Relaxed surfaces of Pd5Al6 (P-3m1)

Miller indices refer to the conventional cell with roughly a = 4.3 Å, c = 10.4 Å. A slab's termination, or an adsorbate's site, needn't be the most stable one. Unless it was free, the lattice is the bulk crystal's, which may come from another functional.

A (01-13) slab (30 Al and 25 Pd atoms), relaxed in r2SCAN:
55
Lattice="4.2687 0 0 -2.1343 15.2517 0 0 0 26.3919" pbc="T T F"
Al 2.134 4.623 7.446
Pd -0.001 3.155 7.498
Al 2.134 1.829 7.608
Al 2.134 7.493 7.82
Pd -0.001 6.023 7.86
Pd 0 8.927 8.232
Al 2.134 10.45 8.288
Pd 0 11.912 8.579
Al 2.134 13.412 8.668
Pd 0 14.904 8.945
Al 0 1.16 9.098
Al 0 4.204 9.738
Pd 2.134 5.72 9.885
Al 0 7.14 10.098
Pd 2.134 8.631 10.324
Al 0 10.175 10.427
Pd 2.134 11.606 10.759
Al -0.001 13.124 10.85
Pd 2.134 14.693 11.058
Al 2.134 0.932 11.17
Pd -0.001 2.388 11.485
Al 2.134 3.947 11.653
Al 2.135 6.803 12.225
Pd -0.001 8.37 12.348
Al 2.134 9.791 12.667
Pd 0 11.314 12.846
Al 2.135 12.872 12.985
Pd 0 14.346 13.196
Al 0 0.569 13.407
Pd 2.134 2.127 13.546
Al 0 3.65 13.725
Pd 2.135 5.071 14.044
Al 0 6.638 14.166
Al 0 9.494 14.739
Pd 2.135 11.052 14.907
Al 0.001 12.509 15.222
Pd 2.135 13.999 15.334
Al 2.135 0.317 15.542
Pd 0 1.835 15.633
Al 2.134 3.266 15.965
Pd 0 4.809 16.068
Al 2.135 6.3 16.294
Pd 0.001 7.721 16.507
Al 2.134 9.236 16.654
Al 2.135 12.281 17.294
Pd 0 13.789 17.447
Al 0 0.028 17.723
Pd 2.135 1.529 17.813
Al 0 2.99 18.104
Pd 2.134 4.514 18.16
Pd 2.135 7.417 18.532
Al 0.001 5.947 18.572
Al 0 11.612 18.784
Al 0.001 8.818 18.946
Pd 2.135 10.286 18.894

A (01-14) slab (30 Al and 25 Pd atoms), relaxed in r2SCAN:
55
Lattice="4.2687 0 0 0 18.1185 0 0 0 22.9975" pbc="T T F"
Al 0 13.789 7.126
Al 0 16.673 7.144
Al 0 1.474 7.209
Al 0 4.399 7.169
Pd 2.134 2.919 7.326
Pd 2.134 5.853 7.334
Al 0 7.303 7.281
Pd 2.134 12.356 7.333
Pd 2.134 15.231 7.361
Pd 2.134 18.116 7.38
Al 0 11.017 7.553
Al 2.134 7.569 9.176
Pd 0 9.085 9.156
Al 2.134 10.646 9.191
Al 2.134 1.492 9.421
Al 2.134 4.438 9.416
Al 2.134 13.671 9.446
Pd 0 15.187 9.413
Pd 0 2.93 9.546
Pd 0 5.945 9.491
Al 2.134 16.603 9.478
Pd 0 18.113 9.536
Pd 2.134 9.137 11.314
Al 0 10.649 11.255
Al 0 7.614 11.385
Pd 2.134 12.091 11.419
Al 0 13.66 11.376
Pd 2.134 6.042 11.499
Al 0 4.47 11.613
Al 0 16.543 11.621
Pd 2.134 18.111 11.579
Al 0 1.435 11.743
Pd 2.134 2.947 11.684
Pd 0 6.14 13.506
Pd 0 9.154 13.451
Pd 0 12.09 13.462
Al 2.134 13.6 13.519
Al 2.134 7.646 13.582
Al 2.134 10.592 13.576
Pd 0 15.016 13.584
Al 2.134 16.532 13.551
Al 2.134 1.439 13.806
Pd 0 3 13.841
Al 2.134 4.516 13.821
Al 0 1.067 15.444
Pd 2.134 12.087 15.618
Pd 2.134 14.972 15.636
Al 0 4.781 15.716
Pd 2.134 6.231 15.663
Pd 2.134 9.165 15.672
Pd 2.134 17.847 15.664
Al 0 7.685 15.829
Al 0 10.61 15.788
Al 0 13.53 15.853
Al 0 16.414 15.872

A (11-20) slab (30 Al and 25 Pd atoms), relaxed in r2SCAN:
55
Lattice="7.3936 0 0 0 10.4699 0 0 0 22.8174" pbc="T T F"
Al 1.205 4.402 7.035
Al 6.189 6.068 7.035
Al 3.649 2.654 7.136
Al 3.745 7.816 7.136
Pd 1.213 1.785 7.245
Pd 6.109 3.437 7.209
Pd 3.697 5.235 7.184
Pd 1.285 7.033 7.209
Pd 6.18 8.684 7.245
Al 6.242 0.786 7.289
Al 1.152 9.684 7.289
Al 2.461 0.794 9.235
Al 4.926 4.396 9.238
Al 2.468 6.074 9.238
Al 4.933 9.676 9.235
Pd 4.91 1.737 9.301
Al 7.384 2.58 9.264
Pd 0 5.235 9.318
Al 0.01 7.89 9.264
Pd 2.483 8.733 9.301
Pd 2.47 3.435 9.368
Pd 4.923 7.035 9.368
Al 6.162 0.764 11.409
Pd 1.222 1.748 11.409
Al 3.7 2.507 11.409
Pd 6.158 3.42 11.409
Al 1.225 4.398 11.409
Pd 3.697 5.235 11.409
Al 6.169 6.072 11.409
Pd 1.236 7.05 11.409
Al 3.694 7.963 11.409
Pd 6.171 8.722 11.409
Al 1.232 9.706 11.409
Pd 2.47 3.435 13.449
Pd 4.923 7.035 13.449
Pd 4.91 1.737 13.516
Pd 0 5.235 13.499
Pd 2.483 8.733 13.516
Al 2.461 0.794 13.582
Al 7.384 2.58 13.554
Al 4.926 4.396 13.579
Al 2.468 6.074 13.579
Al 0.01 7.89 13.554
Al 4.933 9.676 13.582
Al 6.242 0.786 15.529
Al 1.152 9.684 15.529
Pd 1.213 1.785 15.572
Pd 6.109 3.437 15.609
Pd 3.697 5.235 15.633
Pd 1.285 7.033 15.609
Pd 6.18 8.684 15.572
Al 3.649 2.654 15.682
Al 3.745 7.816 15.682
Al 1.205 4.402 15.782
Al 6.189 6.068 15.782

A (01-12) slab (48 Al and 40 Pd atoms), relaxed in r2SCAN:
88
Lattice="4.2687 0 0 0 25.6346 0 0 0 26.359" pbc="T T F"
Pd 0 4.429 7.387
Al 2.134 5.737 7.67
Al 2.134 18.583 7.803
Pd 0 7.188 8.223
Al 0 12.318 8.215
Pd 0 19.981 8.157
Al 0 25.077 8.207
Pd 2.134 13.638 8.349
Pd 2.134 0.761 8.351
Al 2.134 8.577 8.537
Al 2.134 21.375 8.517
Al 0 2.193 8.576
Al 0 15.07 8.58
Pd 0 9.965 9.142
Pd 2.134 3.521 9.208
Pd 2.134 16.384 9.208
Pd 0 22.755 9.155
Al 0 17.802 9.463
Al 2.134 11.407 9.578
Al 2.134 24.188 9.602
Al 0 5.026 9.702
Pd 2.134 6.373 10.281
Pd 2.134 19.089 10.359
Al 0 20.57 10.624
Al 0 7.833 10.671
Al 2.134 1.365 10.769
Al 2.134 14.205 10.762
Pd 2.134 9.3 11.141
Pd 2.134 22.055 11.128
Pd 0 2.848 11.164
Pd 0 15.696 11.159
Al 0 10.768 11.562
Al 0 23.541 11.565
Al 2.134 4.188 11.725
Al 2.134 16.953 11.764
Pd 2.134 12.123 12.154
Pd 2.134 24.907 12.168
Pd 0 5.65 12.258
Pd 0 18.431 12.266
Al 0 0.787 12.626
Al 0 13.627 12.609
Al 2.134 7.159 12.71
Al 2.134 19.937 12.72
Pd 0 8.565 13.205
Pd 0 21.334 13.154
Al 2.134 9.962 13.639
Al 2.134 22.74 13.649
Al 0 3.478 13.733
Al 0 16.273 13.75
Pd 0 11.468 14.093
Pd 0 24.249 14.101
Pd 2.134 4.992 14.191
Pd 2.134 17.777 14.205
Al 2.134 0.077 14.634
Al 2.134 12.947 14.595
Al 0 6.359 14.794
Al 0 19.132 14.797
Pd 0 1.417 15.195
Pd 2.134 7.845 15.231
Pd 0 14.204 15.2
Pd 2.134 20.6 15.218
Al 2.134 2.9 15.59
Al 2.134 15.695 15.597
Al 0 9.33 15.735
Al 0 22.066 15.688
Pd 2.134 10.811 16
Pd 2.134 23.527 16.078
Al 0 24.873 16.657
Al 2.134 5.712 16.757
Al 2.134 18.493 16.781
Al 0 12.098 16.895
Pd 2.134 0.744 17.151
Pd 0 7.145 17.204
Pd 2.134 13.515 17.151
Pd 0 19.934 17.217
Al 0 2.072 17.783
Al 2.134 8.525 17.842
Al 0 14.83 17.779
Al 2.134 21.322 17.821
Pd 2.134 3.504 18.008
Pd 2.134 16.261 18.01
Al 0 17.582 18.144
Pd 0 22.712 18.136
Al 0 4.822 18.152
Pd 0 9.919 18.202
Al 2.134 11.317 18.556
Al 2.134 24.163 18.689
Pd 0 25.47 18.972
